Relaxed point defects in MnFe6Co (R-3m)

Each is one defect in a periodic cell, named by the atoms that it adds and removes. Nearby atoms may have rearranged, and its site needn't be the most stable one. Unless it was free, the lattice is the bulk crystal's, which may come from another functional.

One Mn vacancy (Co11Fe66Mn10, net moment 233 μB), relaxed in r2SCAN:
87
Lattice="8.1419 -7.0511 0 -8.1419 -2.3504 6.6772 -2.0355 -8.2263 -6.6772" pbc="T T T"
Fe 2.032 -12.922 -5.753
Fe -0.033 -9.42 -5.724
Fe 2.017 -10.573 -5.051
Fe 4.046 -14.091 -5.035
Fe 2.036 -15.283 -4.102
Fe -0.001 -11.748 -4.107
Fe 4.058 -11.739 -4.104
Fe -2.034 -8.218 -4.148
Fe 2.021 -8.21 -4.13
Co -2.031 -12.938 -3.331
Co 2.036 -12.925 -3.322
Co -4.058 -9.394 -3.343
Co -0.005 -9.39 -3.323
Co 4.056 -9.394 -3.341
Co -2.039 -5.875 -3.324
Fe 0.008 -14.067 -2.593
Fe -2.035 -10.578 -2.554
Fe 6.106 -10.571 -2.558
Fe 0 -7.042 -2.55
Fe 2.032 -10.573 -2.549
Fe -4.079 -7.058 -2.545
Fe -1.916 -15.348 -1.577
Fe -4.054 -11.763 -1.614
Fe 4.068 -11.756 -1.601
Fe -0.001 -11.75 -1.609
Fe -6.198 -8.281 -1.582
Fe -2.039 -8.228 -1.613
Fe 2.033 -8.223 -1.599
Fe 6.097 -8.23 -1.615
Fe 0.009 -4.674 -1.604
Fe -2.001 -12.981 -0.901
Fe 2.008 -12.967 -0.893
Fe -4.111 -9.414 -0.908
Fe -0.006 -9.407 -0.901
Fe 4.071 -9.403 -0.915
Fe -2.021 -5.869 -0.908
Fe 2.043 -5.867 -0.897
Fe 0.016 -2.269 -0.884
Mn 0.008 -14.316 -0.042
Mn -4.094 -14.083 0.006
Mn -2.044 -10.602 0.003
Mn 2.032 -10.589 0.013
Fe -10.065 -10.506 -0.012
Mn -6.283 -10.454 -0.042
Mn 0.008 -7.057 0.01
Mn -4.043 -7.044 0.006
Mn 4.085 -7.049 0.01
Mn -2.021 -3.509 -0.001
Mn 2.038 -3.521 0.003
Fe -0.006 -11.824 0.901
Fe -4.135 -11.717 0.895
Fe -2.021 -8.238 0.925
Fe 6.169 -8.188 0.885
Fe -4.053 -4.696 0.921
Fe 0.005 -4.701 0.917
Fe -2.085 -15.282 0.955
Fe -6.041 -8.182 1
Fe 2.043 -8.233 0.953
Fe -2.064 -12.929 1.618
Fe -8.137 -9.389 1.582
Fe -4.055 -9.392 1.635
Fe 0.002 -9.426 1.626
Fe 4.098 -9.396 1.608
Fe -6.086 -5.861 1.641
Fe -2.021 -5.882 1.627
Fe 2.042 -5.875 1.62
Fe -0.002 -2.366 1.634
Fe -8.146 -7.056 2.546
Fe -2.038 -10.588 2.564
Fe 2.047 -10.563 2.581
Fe 0.019 -7.07 2.581
Fe -4.053 -7.045 2.583
Fe -2.019 -3.529 2.561
Co 0.007 -11.752 3.347
Co -4.055 -4.701 3.35
Co -6.101 -8.211 3.374
Co -2.021 -8.23 3.362
Co 2.053 -8.226 3.388
Fe -4.068 -9.396 4.132
Fe -0.012 -9.415 4.119
Fe -6.097 -5.85 4.135
Fe -2.014 -5.887 4.132
Fe -4.021 -2.365 4.079
Fe -4.051 -7.041 5.09
Fe -6.099 -3.385 5.099
Fe -1.967 -8.246 5.804
Fe -4.089 -4.637 5.774
